Relaxed structures from a DFT study of As on In's site at the I2 stacking fault on (0001) in InN (P63mc)

They can include metastable forms and reference structures, such as a clean host or a free molecule. Learned potentials proposed many of the starting structures, and made any amorphous part.

A guest at one site (AsIn95N96), relaxed in r2SCAN:
192
Lattice="10.6427 -6.1446 0 0 12.2892 0 -1.7738 -1.0241 22.9259" pbc="T T T"
N 0.001 -0.001 1.841
N 5.325 -3.075 2.141
N 8.878 -3.077 2.136
N 3.54 -0.006 2.136
N 7.096 -0.001 2.13
N 1.766 3.068 2.136
N 5.319 3.07 2.141
N 8.868 3.081 2.136
N 0.001 6.147 2.141
N 3.548 6.144 2.13
N 7.103 6.138 2.136
N 1.775 9.226 2.136
In 8.858 -5.115 2.807
In 7.096 -2.046 2.844
In 1.786 1.03 2.807
In 5.325 1.022 2.844
In 8.867 1.022 2.844
In 3.549 4.099 2.844
In 1.777 7.166 2.844
In 5.319 7.167 2.844
In 0.001 10.227 2.807
In 3.558 -2.055 2.857
In 0.001 4.107 2.857
In 7.086 4.09 2.857
N 8.89 -5.132 4.955
N 7.101 -2.05 5.001
N 3.551 -2.049 5.007
N 1.756 1.013 4.955
N 5.319 1.022 5.001
N 8.87 1.028 5.001
N 0.002 4.098 5.007
N 3.545 4.094 5.001
N 7.095 4.095 5.007
N 1.775 7.173 5.001
N 5.327 7.166 5.001
N 0.002 10.263 4.955
In 5.326 -3.075 5.713
In 8.873 -3.079 5.701
In 0.002 0 5.722
In 3.542 0.001 5.701
In 7.096 0 5.711
In 1.772 3.065 5.701
In 5.319 3.07 5.713
In 8.875 3.077 5.701
In 0.001 6.148 5.713
In 3.549 6.144 5.711
In 7.103 6.145 5.701
In 1.771 9.222 5.701
N 5.321 -3.073 7.872
N 8.869 -3.079 7.861
N 0 -0.001 7.872
N 3.541 0.001 7.861
N 7.094 -0.001 7.871
N 1.773 3.065 7.861
N 5.321 3.071 7.872
N 8.874 3.074 7.861
N 0 6.143 7.872
N 3.548 6.143 7.871
N 7.1 6.147 7.861
N 1.768 9.219 7.861
In 8.868 -5.121 8.583
In 3.545 -2.048 8.571
In 7.097 -2.05 8.575
In 1.775 1.024 8.584
In 5.319 1.022 8.575
In 8.869 1.025 8.575
In 0 4.093 8.571
In 3.545 4.093 8.575
In 7.098 4.097 8.57
In 1.774 7.17 8.575
In 5.323 7.167 8.575
In 0 10.239 8.583
N 3.549 -2.049 10.744
N 7.098 -2.048 10.747
N 5.319 1.022 10.747
N 8.87 1.025 10.747
N 0 4.097 10.744
N 3.546 4.094 10.747
N 7.097 4.096 10.742
N 1.776 7.169 10.747
N 5.324 7.167 10.747
N 8.87 -5.121 10.751
N 1.774 1.023 10.753
N 0.001 10.241 10.751
In 7.094 2.048 11.448
In 5.321 5.118 11.448
In 7.096 -4.095 11.452
In 1.777 -1.026 11.453
In 5.323 -1.025 11.452
In 8.871 -1.023 11.454
In 3.549 2.048 11.458
In 0.001 2.051 11.453
In 1.774 5.121 11.452
In 8.869 5.119 11.454
In 0.003 8.191 11.452
In 3.55 8.193 11.454
N 7.098 -4.093 13.63
N 1.778 -1.026 13.63
N 5.324 -1.024 13.631
N 8.872 -1.024 13.635
N 3.55 2.049 13.637
N 7.095 2.048 13.627
N 0.002 2.051 13.63
N 1.776 5.121 13.631
N 5.322 5.119 13.627
N 8.871 5.121 13.633
N 0.005 8.192 13.63
N 3.55 8.193 13.635
In 5.326 -3.071 14.326
In 8.871 -3.072 14.328
In 0.007 0.003 14.315
In 3.55 -0.001 14.326
In 7.097 0.002 14.324
In 1.775 3.074 14.326
In 5.325 3.074 14.328
In 8.871 3.068 14.315
In 0.004 6.146 14.326
In 3.551 6.143 14.324
In 7.093 6.147 14.315
In 1.776 9.217 14.328
N 5.33 -3.072 16.506
N 8.872 -3.075 16.51
N 0.008 0.004 16.493
N 3.548 -0.003 16.506
N 7.097 0.006 16.504
N 1.772 3.073 16.506
N 5.328 3.075 16.51
N 8.872 3.068 16.493
N 3.554 6.141 16.504
N 7.094 6.148 16.493
N 0.005 6.151 16.506
N 1.774 9.219 16.51
In 8.872 5.121 17.135
In 7.098 -4.101 17.188
In 1.773 -1.021 17.188
In 5.325 -1.023 17.184
In 8.872 -1.021 17.176
In 0.003 2.044 17.188
In 3.549 2.048 17.176
In 7.102 2.052 17.188
In 1.777 5.122 17.184
In 5.329 5.124 17.188
In -0.001 8.196 17.188
In 3.553 8.192 17.176
N 8.87 5.12 19.312
N 7.102 -4.12 19.384
N 1.753 -1.017 19.384
N 5.323 -1.024 19.367
N 8.87 -1.021 19.354
N -0.003 2.025 19.384
N 3.547 2.047 19.354
N 7.114 2.064 19.384
N 1.775 5.121 19.367
N 5.345 5.127 19.384
N -0.016 8.209 19.384
N 3.552 8.191 19.354
In 5.326 -3.077 20.037
In 8.871 -3.063 20.03
In -0.033 -0.02 20.03
In 3.544 0 20.037
In 7.1 0.004 20.037
In 1.773 3.068 20.037
In 5.315 3.068 20.03
In 8.87 3.113 20.03
In -0.001 6.149 20.037
In 3.555 6.145 20.037
In 7.132 6.124 20.03
In 1.784 9.212 20.03
N 5.36 -3.103 22.213
N 8.872 -3.058 22.201
N 3.506 -0.015 22.213
N 7.107 0.047 22.213
N 1.741 3.042 22.213
N 5.312 3.066 22.201
N 3.595 6.13 22.213
N -0.007 6.192 22.213
N 1.789 9.211 22.201
N -0.252 -0.147 22.303
N 8.871 3.367 22.303
N 7.352 5.998 22.303
In 3.567 -4.106 22.909
In 7.14 -4.095 22.917
In 1.756 -1.06 22.917
As -1.772 -1.024 22.913
In 5.324 -1.024 22.895
In -0.039 2.049 22.917
In 3.533 2.038 22.909
In 7.075 2.085 22.917
In -1.771 5.141 22.909
In 1.776 5.121 22.895
In 5.344 5.084 22.917
In 0.025 8.23 22.917
